Relaxed structures from a DFT study of these cases:
- the reaction Hf* + PEt3(g) → Hf(PEt3)* at a top Hf atom (originally bonded to 4 O and 3 Cl) on chlorinated monoclinic HfO2(-111), with 9.2 Cl per nm²
- the reaction Hf(PEt3)* + 4 Cl* → Hf vacancy + HfCl4(PEt3)(g) at a top Hf atom (originally bonded to 4 O and 3 Cl) on chlorinated monoclinic HfO2(-111), with 9.2 Cl per nm²
- the reaction Hf* + 4 Cl* → Hf vacancy + HfCl4(g) at a top Hf atom (originally bonded to 4 O and 3 Cl) on chlorinated monoclinic HfO2(-111), with 9.2 Cl per nm²
- the reaction Hf* + 4 Cl* + PEt3(g) → Hf vacancy + HfCl4(PEt3)(g) at a top Hf atom (originally bonded to 4 O and 3 Cl) on chlorinated monoclinic HfO2(-111), with 9.2 Cl per nm²
- a top Hf atom (originally bonded to 4 O and 3 Cl) carrying 1 PEt3 on chlorinated monoclinic HfO2(-111), with 9.2 Cl per nm²

They can include metastable forms and reference structures, such as a clean host or a free molecule. Learned potentials proposed many of the starting structures, and made any amorphous part.

A slab (C6Cl24H15Hf36O60P), relaxed in r2SCAN+rVV10 with the first 42 atoms held:
142
Lattice="11.8704 0 0 -4.9449 11.0328 0 0 0 30" pbc="T T F"
Cl 4.511 2.11 6
Cl -1.092 5.788 6.001
Cl 5.171 9.465 6
Cl -0.351 2.509 6.469
Cl 5.913 6.187 6.468
Cl 0.31 9.863 6.469
Cl 7.944 3.608 6.684
Cl 2.34 7.286 6.684
Cl -3.265 10.963 6.684
Cl 7.888 0.628 6.99
Cl 2.283 4.305 6.99
Cl -3.322 7.982 6.99
O 10.39 0.469 8.192
Hf 9.594 2.335 8.177
O 4.785 4.146 8.191
Hf 3.989 6.012 8.177
O -0.821 7.824 8.192
Hf -1.616 9.69 8.177
Hf 3.752 2.41 8.281
Hf -1.853 6.087 8.281
Hf 4.413 9.765 8.281
O 4.139 0.48 8.472
O -1.466 4.158 8.473
O 4.799 7.835 8.473
Hf 6.124 0.074 8.667
Hf 0.519 3.752 8.666
Hf 6.784 7.429 8.666
O 1.78 2.051 8.759
O 8.045 5.729 8.76
O 2.44 9.406 8.759
Hf 0.452 0.42 8.874
Hf 6.717 4.098 8.874
Hf 1.112 7.775 8.874
O 5.896 2.092 9.122
O 0.29 5.77 9.121
O 6.556 9.447 9.121
O -0.585 2.196 9.509
O 5.681 5.873 9.509
O 0.076 9.551 9.509
O 8.383 2.891 9.671
O 2.777 6.569 9.671
O -2.828 10.246 9.671
O 3.758 2.88 10.425
O -1.836 6.622 10.377
O 4.426 10.263 10.387
O 6.623 0.225 10.733
O 1.026 3.838 10.745
O 7.268 7.557 10.762
O 0.242 0.297 10.983
O 6.501 3.945 10.972
O 0.888 7.639 11
Hf 5.455 2.035 11.29
Hf -0.173 5.706 11.293
Hf 6.107 9.379 11.289
O 4.21 0.419 11.506
O -1.397 4.08 11.457
Hf -0.269 2.298 11.625
Hf 5.958 5.935 11.62
O 4.876 7.743 11.562
Hf 0.411 9.667 11.587
Hf 8.545 3.477 11.657
O 3.98 5.341 11.741
Hf 2.917 7.152 11.701
Hf -2.673 10.837 11.691
O 9.667 1.704 11.794
O -1.52 9.07 11.881
Hf 8.43 0.07 11.966
Hf 2.793 3.718 12.002
Hf -2.771 7.44 11.967
O 8.052 5.532 12.246
O 2.422 9.243 12.244
O 1.761 1.799 12.357
O 1.58 5.522 12.53
O -3.945 9.327 12.507
O 7.261 1.923 12.566
O 4.578 2.908 12.932
O -1.137 6.504 12.883
O 5.15 10.277 12.862
O 5.842 5.468 13.575
O 0.497 10.143 13.619
O -0.149 2.744 13.666
O 8.913 3.612 13.747
O 2.995 7.317 13.703
O 2.624 0.005 13.892
O -3.216 7.326 14.098
O 2.54 3.644 14.234
O 3.062 10.973 14.199
Hf 7.79 5.349 14.335
Hf 2.155 9.001 14.395
Hf 1.419 1.724 14.482
Cl 6.016 8.172 14.47
Hf 7.851 2.002 14.624
Hf 1.887 5.744 14.597
O 0.19 0.047 14.691
Hf 4.778 3.981 14.718
O 0.753 7.514 14.663
Hf -3.569 9.337 14.667
O 9.801 1.553 14.877
O 6.75 3.694 14.95
O 0.041 5.082 15.042
Hf 5.08 10.625 14.976
Hf -1.173 6.862 15.058
Hf -0.688 10.59 15.107
Hf -1.345 3.577 15.197
O 3.903 5.712 15.221
O -1.632 8.906 15.186
O 9.459 5.288 15.469
Cl 5.656 1.492 15.742
O 3.749 8.919 15.691
Hf 4.467 7.204 16.398
Cl 2.737 0.858 16.607
Cl 0.358 2.635 16.701
Cl 6.687 6.072 16.707
Cl 0.988 9.663 16.696
Cl 8.685 2.914 16.965
Cl -3.98 9.043 16.991
Cl 4.226 3.731 17.155
Cl 2.202 6.584 17.205
Cl 5.152 10.812 17.391
Cl -1.04 6.988 17.474
H 2.941 9.21 18.636
H 5.899 4.83 19.08
P 4.633 7.572 19.099
H 6.33 9.22 19.324
H 6.996 7.613 19.483
H 3.494 5.518 19.57
C 3.308 8.778 19.568
C 6.175 8.255 19.81
H 1.638 7.411 19.883
C 4.343 6.021 20.038
C 5.558 5.097 20.079
H 3.81 9.594 20.092
C 2.141 8.236 20.387
H 1.403 9.029 20.524
H 5.292 4.169 20.587
H 6.393 5.547 20.617
H 4.036 6.299 21.049
C 6.15 8.402 21.329
H 2.455 7.9 21.376
H 7.083 8.854 21.669
H 5.334 9.046 21.661
H 6.045 7.44 21.832

A slab (C6Cl24H15Hf36O60P), relaxed in r2SCAN+rVV10 with the first 42 atoms held:
142
Lattice="11.8704 0 0 -4.9449 11.0328 0 0 0 30" pbc="T T F"
Cl 4.511 2.11 6
Cl -1.092 5.788 6.001
Cl 5.171 9.465 6
Cl -0.351 2.509 6.469
Cl 5.913 6.187 6.468
Cl 0.31 9.863 6.469
Cl 7.944 3.608 6.684
Cl 2.34 7.286 6.684
Cl -3.265 10.963 6.684
Cl 7.888 0.628 6.99
Cl 2.283 4.305 6.99
Cl -3.322 7.982 6.99
O 10.39 0.469 8.192
Hf 9.594 2.335 8.177
O 4.785 4.146 8.191
Hf 3.989 6.012 8.177
O -0.821 7.824 8.192
Hf -1.616 9.69 8.177
Hf 3.752 2.41 8.281
Hf -1.853 6.087 8.281
Hf 4.413 9.765 8.281
O 4.139 0.48 8.472
O -1.466 4.158 8.473
O 4.799 7.835 8.473
Hf 6.124 0.074 8.667
Hf 0.519 3.752 8.666
Hf 6.784 7.429 8.666
O 1.78 2.051 8.759
O 8.045 5.729 8.76
O 2.44 9.406 8.759
Hf 0.452 0.42 8.874
Hf 6.717 4.098 8.874
Hf 1.112 7.775 8.874
O 5.896 2.092 9.122
O 0.29 5.77 9.121
O 6.556 9.447 9.121
O -0.585 2.196 9.509
O 5.681 5.873 9.509
O 0.076 9.551 9.509
O 8.383 2.891 9.671
O 2.777 6.569 9.671
O -2.828 10.246 9.671
O 3.757 2.879 10.424
O -1.837 6.619 10.38
O 4.427 10.263 10.384
O 6.622 0.224 10.732
O 1.026 3.839 10.745
O 7.269 7.556 10.762
O 0.244 0.297 10.984
O 6.501 3.945 10.973
O 0.888 7.639 11
Hf 5.453 2.037 11.29
Hf -0.174 5.707 11.296
Hf 6.11 9.378 11.288
O 4.212 0.419 11.514
O -1.396 4.08 11.462
Hf -0.267 2.298 11.625
Hf 5.958 5.937 11.619
O 4.878 7.745 11.561
Hf 0.413 9.667 11.587
Hf 8.546 3.475 11.657
O 3.979 5.344 11.742
Hf 2.918 7.155 11.698
Hf -2.673 10.835 11.694
O 9.669 1.703 11.793
O -1.521 9.069 11.876
Hf 8.431 0.067 11.963
Hf 2.792 3.72 12.002
Hf -2.771 7.441 11.972
O 8.05 5.529 12.245
O 2.425 9.244 12.243
O 1.765 1.8 12.361
O 1.576 5.521 12.537
O -3.946 9.325 12.511
O 7.262 1.918 12.563
O 4.582 2.92 12.928
O -1.133 6.51 12.889
O 5.15 10.276 12.858
O 5.836 5.489 13.579
O 0.492 10.119 13.622
O -0.143 2.743 13.666
O 8.912 3.61 13.746
O 2.985 7.313 13.695
O -2.324 11.03 13.892
O -3.226 7.321 14.098
O 2.551 3.66 14.231
O 3.062 10.964 14.203
Hf 7.789 5.346 14.332
Hf 2.157 8.994 14.405
Hf 1.419 1.715 14.485
Cl 6.003 8.179 14.496
Hf 7.847 1.998 14.619
Hf 1.891 5.746 14.602
O 0.189 0.048 14.689
Hf 4.771 4.007 14.71
O 0.763 7.505 14.705
Hf -3.579 9.329 14.676
O 9.799 1.552 14.865
O 6.74 3.69 14.933
O 0.046 5.077 15.048
Hf 5.076 10.621 14.97
Hf -1.172 6.855 15.069
Hf -0.692 10.576 15.109
Hf -1.345 3.571 15.193
O -1.644 8.894 15.191
O 3.903 5.751 15.262
O 9.459 5.283 15.466
Cl 5.646 1.485 15.718
O 3.732 8.898 15.718
Hf 4.454 7.208 16.483
Cl 2.72 0.821 16.614
Cl 0.36 2.629 16.699
Cl 6.685 6.046 16.694
Cl 0.974 9.662 16.699
Cl 8.679 2.909 16.959
Cl -3.998 9.023 17.004
Cl 4.169 3.685 17.109
Cl 2.227 6.602 17.316
Cl 5.15 10.827 17.367
Cl -1.051 6.976 17.483
H 2.808 9.422 18.705
H 6.243 4.412 18.796
P 4.866 7.214 19.246
H 7.252 7.434 19.321
H 3.876 5.033 19.444
H 6.479 9.872 19.357
C 5.968 4.615 19.827
C 3.094 9.414 19.756
C 4.733 5.504 19.928
H 3.886 10.15 19.881
C 6.454 7.784 19.981
H 2.678 7.33 20.129
C 3.522 8.023 20.202
H 5.755 3.655 20.301
H 6.829 5.051 20.334
C 6.596 9.275 20.258
H 2.229 9.738 20.336
H 7.592 9.471 20.658
H 6.547 7.222 20.917
H 4.467 5.658 20.981
H 5.868 9.615 20.996
H 3.845 8.019 21.249

A slab (C6Cl24H15Hf36O60P), relaxed in r2SCAN+rVV10 with the first 42 atoms held:
142
Lattice="11.8704 0 0 -4.9449 11.0328 0 0 0 30" pbc="T T F"
Cl 4.511 2.11 6
Cl -1.092 5.788 6.001
Cl 5.171 9.465 6
Cl -0.351 2.509 6.469
Cl 5.913 6.187 6.468
Cl 0.31 9.863 6.469
Cl 7.944 3.608 6.684
Cl 2.34 7.286 6.684
Cl -3.265 10.963 6.684
Cl 7.888 0.628 6.99
Cl 2.283 4.305 6.99
Cl -3.322 7.982 6.99
O 10.39 0.469 8.192
Hf 9.594 2.335 8.177
O 4.785 4.146 8.191
Hf 3.989 6.012 8.177
O -0.821 7.824 8.192
Hf -1.616 9.69 8.177
Hf 3.752 2.41 8.281
Hf -1.853 6.087 8.281
Hf 4.413 9.765 8.281
O 4.139 0.48 8.472
O -1.466 4.158 8.473
O 4.799 7.835 8.473
Hf 6.124 0.074 8.667
Hf 0.519 3.752 8.666
Hf 6.784 7.429 8.666
O 1.78 2.051 8.759
O 8.045 5.729 8.76
O 2.44 9.406 8.759
Hf 0.452 0.42 8.874
Hf 6.717 4.098 8.874
Hf 1.112 7.775 8.874
O 5.896 2.092 9.122
O 0.29 5.77 9.121
O 6.556 9.447 9.121
O -0.585 2.196 9.509
O 5.681 5.873 9.509
O 0.076 9.551 9.509
O 8.383 2.891 9.671
O 2.777 6.569 9.671
O -2.828 10.246 9.671
O 3.753 2.911 10.38
O -1.847 6.596 10.396
O 4.431 10.249 10.368
O 6.614 0.216 10.719
O 1.004 3.86 10.753
O 7.29 7.534 10.773
O 0.246 0.296 10.996
O 6.518 3.952 10.971
O 0.877 7.653 10.978
Hf 5.432 2.053 11.283
Hf -0.177 5.72 11.282
Hf 6.137 9.349 11.251
O 4.196 0.429 11.501
O -1.402 4.072 11.507
O 4.878 7.755 11.496
Hf 0.376 9.679 11.608
Hf -0.26 2.308 11.655
Hf 8.543 3.452 11.679
O 3.988 5.398 11.738
Hf 5.967 5.916 11.663
Hf 2.918 7.203 11.662
Hf -2.68 10.832 11.694
O 9.671 1.682 11.831
O -1.532 9.055 11.824
Hf 8.391 0.062 11.906
Hf 2.817 3.773 11.948
Hf -2.774 7.413 12.01
O 2.382 9.231 12.243
O 1.783 1.844 12.334
O 8.098 5.476 12.307
O 1.612 5.62 12.491
O -3.932 9.281 12.52
O 7.216 1.88 12.557
O 4.559 2.98 12.846
O 5.163 10.272 12.801
O -1.091 6.541 12.895
O 5.876 5.369 13.579
O -0.122 2.813 13.721
O 3.115 7.398 13.732
O 0.517 10.24 13.667
O 8.849 3.435 13.815
O -2.398 10.958 13.816
O 2.467 3.822 14.126
O 3.102 10.921 14.059
O -3.26 7.274 14.153
Cl 5.985 8.059 14.248
Hf 1.653 1.721 14.448
Hf 7.757 5.211 14.385
Hf 2.121 9.043 14.426
O 0.197 0.055 14.528
Hf 2.094 5.827 14.509
Hf 7.753 1.874 14.629
O 0.79 7.417 14.562
Hf -3.577 9.36 14.641
O -1.599 8.976 14.808
Hf 5.146 10.523 14.781
Hf 4.602 3.745 14.861
O 3.672 1.774 15.003
O 6.598 3.495 14.963
Hf -1.202 7.022 15.005
O 9.701 1.416 15.141
O -2.129 5.212 15.111
Hf -0.707 10.844 15.146
Hf -1.361 3.357 15.238
O 3.94 5.687 15.391
O 3.792 9.072 15.699
Cl 0.388 5.134 16.239
Cl 6.279 1.042 16.397
Hf 4.614 7.344 16.44
Cl 6.798 6.054 16.645
Cl 0.669 9.28 16.636
Cl 0.441 2.175 16.657
Cl -2.562 10.727 16.838
Cl 6.437 9.449 16.855
Cl 8.833 3.209 17.098
Cl 4.31 3.516 17.275
Cl -2.013 7.305 17.306
Cl 2.542 6.989 17.575
H 3.507 10.049 18.062
H 7.567 7.909 18.891
P 5.196 7.665 19.165
C 3.516 9.99 19.152
H 7.25 5.385 19.259
H 3.44 5.014 19.382
H 2.647 9.4 19.446
H 5.669 10.01 19.37
H 3.383 11.002 19.538
C 6.95 7.505 19.697
C 4.819 9.399 19.677
H 5.007 4.725 20.111
C 7.421 6.101 20.062
C 4.057 5.24 20.248
H 8.495 6.122 20.251
C 4.227 6.742 20.428
H 3.249 7.229 20.458
H 7.066 8.177 20.555
H 4.822 9.38 20.773
H 6.927 5.733 20.962
H 3.57 4.819 21.13
H 4.723 6.974 21.378

A slab (C6Cl24H15Hf36O60P), relaxed in r2SCAN+rVV10 with the first 42 atoms held:
142
Lattice="11.8704 0 0 -4.9449 11.0328 0 0 0 30" pbc="T T F"
Cl 4.511 2.11 6
Cl -1.092 5.788 6.001
Cl 5.171 9.465 6
Cl -0.351 2.509 6.469
Cl 5.913 6.187 6.468
Cl 0.31 9.863 6.469
Cl 7.944 3.608 6.684
Cl 2.34 7.286 6.684
Cl -3.265 10.963 6.684
Cl 7.888 0.628 6.99
Cl 2.283 4.305 6.99
Cl -3.322 7.982 6.99
O 10.39 0.469 8.192
Hf 9.594 2.335 8.177
O 4.785 4.146 8.191
Hf 3.989 6.012 8.177
O -0.821 7.824 8.192
Hf -1.616 9.69 8.177
Hf 3.752 2.41 8.281
Hf -1.853 6.087 8.281
Hf 4.413 9.765 8.281
O 4.139 0.48 8.472
O -1.466 4.158 8.473
O 4.799 7.835 8.473
Hf 6.124 0.074 8.667
Hf 0.519 3.752 8.666
Hf 6.784 7.429 8.666
O 1.78 2.051 8.759
O 8.045 5.729 8.76
O 2.44 9.406 8.759
Hf 0.452 0.42 8.874
Hf 6.717 4.098 8.874
Hf 1.112 7.775 8.874
O 5.896 2.092 9.122
O 0.29 5.77 9.121
O 6.556 9.447 9.121
O -0.585 2.196 9.509
O 5.681 5.873 9.509
O 0.076 9.551 9.509
O 8.383 2.891 9.671
O 2.777 6.569 9.671
O -2.828 10.246 9.671
O 3.762 2.898 10.365
O -1.856 6.623 10.381
O 4.428 10.248 10.397
O 6.629 0.194 10.722
O 0.992 3.86 10.734
O 7.27 7.554 10.776
O 0.23 0.286 10.99
O 6.499 3.949 10.969
O 0.887 7.656 10.988
Hf 5.467 2.012 11.238
Hf -0.204 5.722 11.281
Hf 6.113 9.387 11.314
O 4.203 0.418 11.467
O -1.406 4.07 11.492
Hf -0.283 2.296 11.643
Hf 5.982 5.954 11.59
O 4.877 7.744 11.566
Hf 0.395 9.669 11.598
Hf 8.535 3.454 11.685
Hf 2.91 7.161 11.726
Hf -2.683 10.838 11.697
O 9.662 1.686 11.824
O 3.998 5.349 11.788
Hf 2.752 3.743 11.9
O -1.52 9.071 11.871
Hf 8.424 0.06 11.964
Hf -2.782 7.453 12.003
O 1.762 1.83 12.283
O 8.045 5.489 12.267
O 2.41 9.209 12.286
O 7.242 1.9 12.525
O 1.572 5.604 12.481
O -3.935 9.322 12.551
O 4.559 2.903 12.813
O -1.146 6.515 12.878
O 5.157 10.283 12.885
O 5.844 5.584 13.584
O 0.527 10.274 13.633
O -0.16 2.671 13.7
O 8.927 3.568 13.825
O 3.089 7.29 13.8
O 2.625 0.076 13.851
O 2.528 3.751 14.032
O -3.258 7.278 14.086
O 3.091 10.987 14.152
Hf 1.446 1.729 14.432
Hf 4.758 4.081 14.415
Hf 7.801 5.286 14.356
Hf 2.142 9.016 14.413
Cl 5.987 8.181 14.505
Hf 1.864 5.741 14.566
O 0.745 7.551 14.598
O 0.182 0.049 14.667
Hf 7.839 1.936 14.654
O 6.64 3.549 14.799
Hf -3.582 9.337 14.768
O -1.588 8.925 14.942
O 0.022 5.124 15.022
Hf -1.202 6.882 15.036
Hf 5.087 10.657 15.01
Hf -0.73 10.667 15.098
O 9.763 1.609 15.164
Hf -1.292 3.596 15.365
O 9.43 5.291 15.502
O 3.764 5.503 15.47
O 3.724 9.014 15.719
Cl 4.264 2.087 15.902
Hf 4.404 7.221 16.353
Cl 0.94 2.805 16.566
Cl 0.931 9.843 16.637
Cl 6.388 5.644 16.667
Cl -2.637 10.998 16.748
Cl 7.306 1.569 16.938
Cl 7.953 8.279 16.9
Cl 2.164 6.815 17.219
Cl -0.924 7.103 17.417
Cl 5.611 10.542 17.373
Cl 9.979 3.437 17.667
H 3.912 4.516 18.241
H 2.982 9.759 18.434
H 7.057 6.472 19.112
P 4.814 7.358 19.085
H 5.31 4.361 19.306
C 4.242 4.585 19.28
H 7.006 8.191 19.386
H 2.048 8.668 19.467
C 2.859 9.398 19.454
C 6.544 7.246 19.684
H 3.72 3.806 19.837
H 2.862 6.176 19.786
C 3.928 5.955 19.871
H 4.956 9.579 19.916
C 4.168 8.825 19.977
H 2.557 10.249 20.067
H 4.178 5.99 20.935
H 4.077 8.525 21.026
C 6.708 7.009 21.181
H 7.767 7.063 21.434
H 6.353 6.021 21.478
H 6.187 7.756 21.781

A slab (C6Cl24H15Hf36O60P), relaxed in r2SCAN+rVV10 with the first 42 atoms held:
142
Lattice="11.8704 0 0 -4.9449 11.0328 0 0 0 30" pbc="T T F"
Cl 4.511 2.11 6
Cl -1.092 5.788 6.001
Cl 5.171 9.465 6
Cl -0.351 2.509 6.469
Cl 5.913 6.187 6.468
Cl 0.31 9.863 6.469
Cl 7.944 3.608 6.684
Cl 2.34 7.286 6.684
Cl -3.265 10.963 6.684
Cl 7.888 0.628 6.99
Cl 2.283 4.305 6.99
Cl -3.322 7.982 6.99
O 10.39 0.469 8.192
Hf 9.594 2.335 8.177
O 4.785 4.146 8.191
Hf 3.989 6.012 8.177
O -0.821 7.824 8.192
Hf -1.616 9.69 8.177
Hf 3.752 2.41 8.281
Hf -1.853 6.087 8.281
Hf 4.413 9.765 8.281
O 4.139 0.48 8.472
O -1.466 4.158 8.473
O 4.799 7.835 8.473
Hf 6.124 0.074 8.667
Hf 0.519 3.752 8.666
Hf 6.784 7.429 8.666
O 1.78 2.051 8.759
O 8.045 5.729 8.76
O 2.44 9.406 8.759
Hf 0.452 0.42 8.874
Hf 6.717 4.098 8.874
Hf 1.112 7.775 8.874
O 5.896 2.092 9.122
O 0.29 5.77 9.121
O 6.556 9.447 9.121
O -0.585 2.196 9.509
O 5.681 5.873 9.509
O 0.076 9.551 9.509
O 8.383 2.891 9.671
O 2.777 6.569 9.671
O -2.828 10.246 9.671
O 3.763 2.901 10.36
O -1.874 6.587 10.421
O 4.451 10.274 10.405
O 6.623 0.186 10.731
O 0.998 3.869 10.734
O 7.281 7.546 10.764
O 0.23 0.267 10.996
O 6.49 3.969 10.962
O 0.883 7.648 10.993
Hf 5.467 2.001 11.228
Hf -0.199 5.715 11.292
Hf 6.106 9.369 11.308
O 4.857 7.761 11.448
O 4.213 0.401 11.515
O -1.42 4.081 11.505
Hf -0.269 2.286 11.594
Hf 5.988 5.963 11.559
Hf 0.389 9.642 11.646
Hf 8.506 3.493 11.729
Hf 2.916 7.192 11.716
Hf -2.675 10.804 11.682
O 4.039 5.375 11.79
O -1.556 9.032 11.828
O 9.679 1.688 11.873
Hf 2.79 3.777 11.908
Hf 8.403 0.086 11.953
Hf -2.794 7.392 12.061
O 1.786 1.811 12.274
O 2.441 9.211 12.274
O 7.932 5.506 12.378
O 7.226 1.947 12.463
O 1.601 5.611 12.482
O -3.964 9.259 12.577
O 4.533 2.905 12.792
O -1.112 6.532 12.927
O 5.161 10.152 12.957
O -0.119 2.777 13.583
O 0.492 9.995 13.672
O 8.818 3.569 13.848
O 3.075 7.319 13.806
O -2.346 10.981 13.798
O 8.037 0.029 14.035
O 2.532 3.737 14.018
Cl 5.675 6.476 13.985
O -3.255 7.294 14.231
Hf 1.521 1.693 14.402
Hf 1.945 5.728 14.547
Hf 2.193 9.047 14.464
O 0.21 0.133 14.609
Hf 7.596 1.961 14.659
Hf 7.814 5.336 14.665
Hf -3.476 9.352 14.668
O 5.62 1.351 14.805
Hf 4.537 3.129 14.75
O 6.485 3.736 14.769
O -1.511 8.919 14.949
Hf 5.113 10.743 14.94
Hf -1.249 3.531 15.033
O 0.134 5.102 14.966
O 0.917 7.501 14.974
Hf -1.079 6.916 15.109
Hf -0.718 10.885 15.118
O 9.682 1.66 15.18
O 3.277 1.72 15.457
O -2.253 5.207 15.515
Cl 6.402 8.691 15.942
O 3.619 9.557 15.901
Cl 3.678 5.038 16.295
Cl 0.483 2.627 16.607
Cl 0.818 9.892 16.791
Cl 7.104 5.679 16.94
Cl -2.713 10.511 16.867
Cl 7.498 1.698 17.129
Cl -1.08 7.099 17.497
Cl 10.374 0.135 17.668
Hf 3.31 9.937 17.949
Cl 2.769 7.629 18.139
H 7.491 9.154 18.595
H 5.7 7.301 18.7
H 8.118 7.546 18.91
C 7.495 8.341 19.32
C 6.088 7.813 19.583
Cl 2.011 10.822 19.728
P 4.844 9.089 20.043
H -3.902 8.706 20.232
H 6.542 10.754 20.241
H 6.103 7.069 20.384
H 9.436 1.056 20.714
H 3.466 7.346 20.868
C 5.799 10.369 20.942
C 3.824 8.269 21.331
C 9.905 0.476 21.508
H 2.942 8.892 21.492
H 6.354 9.857 21.734
H 10.536 1.148 22.091
H 9.107 0.113 22.159
H 5.467 7.422 22.497
C 4.542 7.982 22.645
H 4.789 8.901 23.178
H 3.9 7.386 23.296

A slab (C6Cl24H15Hf36O60P), relaxed in r2SCAN+rVV10 with the first 42 atoms held:
142
Lattice="11.8704 0 0 -4.9449 11.0328 0 0 0 30" pbc="T T F"
Cl 4.511 2.11 6
Cl -1.092 5.788 6.001
Cl 5.171 9.465 6
Cl -0.351 2.509 6.469
Cl 5.913 6.187 6.468
Cl 0.31 9.863 6.469
Cl 7.944 3.608 6.684
Cl 2.34 7.286 6.684
Cl -3.265 10.963 6.684
Cl 7.888 0.628 6.99
Cl 2.283 4.305 6.99
Cl -3.322 7.982 6.99
O 10.39 0.469 8.192
Hf 9.594 2.335 8.177
O 4.785 4.146 8.191
Hf 3.989 6.012 8.177
O -0.821 7.824 8.192
Hf -1.616 9.69 8.177
Hf 3.752 2.41 8.281
Hf -1.853 6.087 8.281
Hf 4.413 9.765 8.281
O 4.139 0.48 8.472
O -1.466 4.158 8.473
O 4.799 7.835 8.473
Hf 6.124 0.074 8.667
Hf 0.519 3.752 8.666
Hf 6.784 7.429 8.666
O 1.78 2.051 8.759
O 8.045 5.729 8.76
O 2.44 9.406 8.759
Hf 0.452 0.42 8.874
Hf 6.717 4.098 8.874
Hf 1.112 7.775 8.874
O 5.896 2.092 9.122
O 0.29 5.77 9.121
O 6.556 9.447 9.121
O -0.585 2.196 9.509
O 5.681 5.873 9.509
O 0.076 9.551 9.509
O 8.383 2.891 9.671
O 2.777 6.569 9.671
O -2.828 10.246 9.671
O 3.767 2.916 10.355
O -1.883 6.591 10.419
O 4.454 10.276 10.386
O 6.625 0.197 10.73
O 0.988 3.857 10.729
O 7.288 7.542 10.768
O 0.233 0.275 10.997
O 6.499 3.982 10.964
O 0.881 7.649 10.996
Hf 5.464 2.006 11.224
Hf -0.206 5.716 11.282
Hf 6.121 9.373 11.288
O 4.855 7.763 11.421
O 4.211 0.41 11.493
O -1.416 4.081 11.524
Hf -0.276 2.295 11.635
Hf 5.972 5.977 11.563
Hf 0.399 9.651 11.65
Hf 8.517 3.476 11.714
Hf 2.915 7.194 11.712
Hf -2.676 10.816 11.691
O 9.666 1.69 11.848
O 4.055 5.372 11.831
O -1.549 9.043 11.816
Hf 8.398 0.084 11.93
Hf 2.78 3.771 11.901
Hf -2.776 7.432 12.056
O 1.773 1.829 12.275
O 2.469 9.209 12.257
O 7.943 5.496 12.396
O 7.222 1.972 12.47
O 1.574 5.571 12.456
O -3.955 9.267 12.575
O 4.519 2.889 12.784
O -1.107 6.545 12.924
O 5.172 10.185 12.901
O 0.508 10.035 13.64
O -0.202 2.695 13.675
O 3.038 7.238 13.751
O -2.319 10.978 13.799
O 8.86 3.525 13.865
O 8.035 0.082 14.004
O 2.526 3.724 14.018
Cl 5.765 6.697 14.009
O -3.243 7.328 14.232
Hf 1.529 1.671 14.405
Hf 7.84 5.347 14.518
Hf 1.893 5.701 14.511
Hf 2.249 9.021 14.462
O 0.234 0.097 14.594
Hf 7.603 1.981 14.64
Hf 4.534 3.145 14.729
O 6.473 3.834 14.68
Hf -3.448 9.374 14.7
O 5.662 1.407 14.813
O -1.472 8.926 14.935
Hf 5.087 10.683 14.865
O 0.098 5.054 15.039
O 0.924 7.469 14.991
Hf -1.073 6.927 15.106
Hf -0.644 10.873 15.133
Hf -1.279 3.497 15.22
O 9.574 1.592 15.414
O 3.327 1.714 15.434
O -2.307 5.245 15.459
O 3.861 9.294 15.525
Cl 3.689 5.153 16.227
Cl 6.551 8.92 16.265
Cl 0.662 2.505 16.6
Cl 1.095 10.011 16.678
Cl -2.556 10.514 16.903
Cl 7.085 5.691 17.053
Cl 7.092 2.282 17.25
Cl -1.11 7.16 17.49
H 4.212 3.044 17.93
Cl 10.065 3.709 17.91
H 4.739 6.182 18.463
H 3.743 0.863 18.931
Hf 7.869 4.11 18.896
C 4.109 2.983 19.015
H 2.418 5.443 19.098
H 3.083 3.28 19.248
H 5.415 1.26 19.328
C 4.377 1.555 19.487
C 4.516 5.887 19.488
P 5.246 4.224 19.748
H 2.727 7.074 19.665
C 3.027 6.032 19.784
H 5.113 6.553 20.118
Cl 8.331 5.975 20.209
H 4.147 1.432 20.545
Cl 8.092 2.47 20.562
H 2.776 5.732 20.803
C 5.036 3.911 21.546
H 5.442 2.915 21.729
H 3.957 3.857 21.727
H 6.776 4.933 22.345
H 5.327 5.936 22.303
C 5.695 4.924 22.473
H 5.48 4.665 23.511
